Relaxed crystal structures

NiF3 (Fd-3m), relaxed in r2SCAN+U:
{"group": "Fd-3m", "origin": 2, "cell": {"a": 9.87}, "sites": [["Ni", "16d", 0.5, 0.5, 0.5], ["F", "48f", 0.4337, 0.125, 0.125]]}

NiRhF7 (Imma), relaxed in r2SCAN+U:
{"group": "Imma", "cell": {"a": 7.166, "b": 10.848, "c": 6.392}, "sites": [["Ni", "4c", 0.25, 0.25, 0.25], ["Rh", "4b", 0, 0, 0.5], ["F", "4e", 0, 0.25, 0.1521], ["F", "8h", 0, 0.4745, 0.7807], ["F", "16j", 0.1903, 0.3781, 0.4696]]}

NiIrF7 (Imma), relaxed in r2SCAN+U:
{"group": "Imma", "cell": {"a": 7.232, "b": 11, "c": 6.558}, "sites": [["Ni", "4c", 0.25, 0.25, 0.25], ["Ir", "4b", 0, 0, 0.5], ["F", "4e", 0, 0.25, 0.158], ["F", "8h", 0, 0.468, 0.7744], ["F", "16j", 0.1913, 0.3804, 0.4637]]}

NiRhF7 (C2/m), relaxed in r2SCAN+U:
{"group": "C2/m", "cell": {"a": 10.217, "b": 8.379, "c": 6.294, "beta": 93.27}, "sites": [["Ni", "4g", 0, 0.1705, 0], ["Rh", "4i", 0.7034, 0, 0.1761], ["F", "4i", 0.6695, 0, 0.8903], ["F", "4i", 0.7334, 0, 0.4623], ["F", "4i", 0.0671, 0, 0.1784], ["F", "8j", 0.83, 0.1666, 0.1541], ["F", "8j", 0.5725, 0.1617, 0.202]]}

NiRhF7 (C2221), relaxed in r2SCAN+U:
{"group": "C222_1", "cell": {"a": 4.842, "b": 19.633, "c": 4.601}, "sites": [["Ni", "4b", 0, 0.0669, 0.25], ["Rh", "4b", 0, 0.3586, 0.25], ["F", "4a", 0.1609, 0, 0], ["F", "8c", 0.1658, 0.2949, 0.0205], ["F", "8c", 0.1662, 0.4262, 0.0105], ["F", "8c", 0.1853, 0.1412, 0.0015]]}

NiRuF7 (Imma), relaxed in r2SCAN+U:
{"group": "Imma", "cell": {"a": 7.181, "b": 10.921, "c": 6.591}, "sites": [["Ni", "4c", 0.25, 0.25, 0.25], ["Ru", "4b", 0, 0, 0.5], ["F", "4e", 0, 0.25, 0.155], ["F", "8h", 0, 0.472, 0.7749], ["F", "16j", 0.1859, 0.3794, 0.466]]}

NiRhF7 (P-1), relaxed in r2SCAN+U:
{"group": "P-1", "cell": {"a": 6.614, "b": 6.604, "c": 6.222, "alpha": 101.12, "beta": 87.32, "gamma": 78.84}, "sites": [["Ni", "2i", 0.8298, 0.1703, -0.0006], ["Rh", "2i", 0.6829, 0.7326, 0.1795], ["F", "2i", 0.6863, 0.6521, 0.8837], ["F", "2i", 0.675, 0.8099, 0.476], ["F", "2i", 0.0452, 0.0975, 0.1839], ["F", "2i", 0.6461, 0.023, 0.1608], ["F", "2i", 0.9781, 0.6908, 0.1622], ["F", "2i", 0.3876, 0.7664, 0.2054], ["F", "2i", 0.71, 0.4445, 0.2066]]}
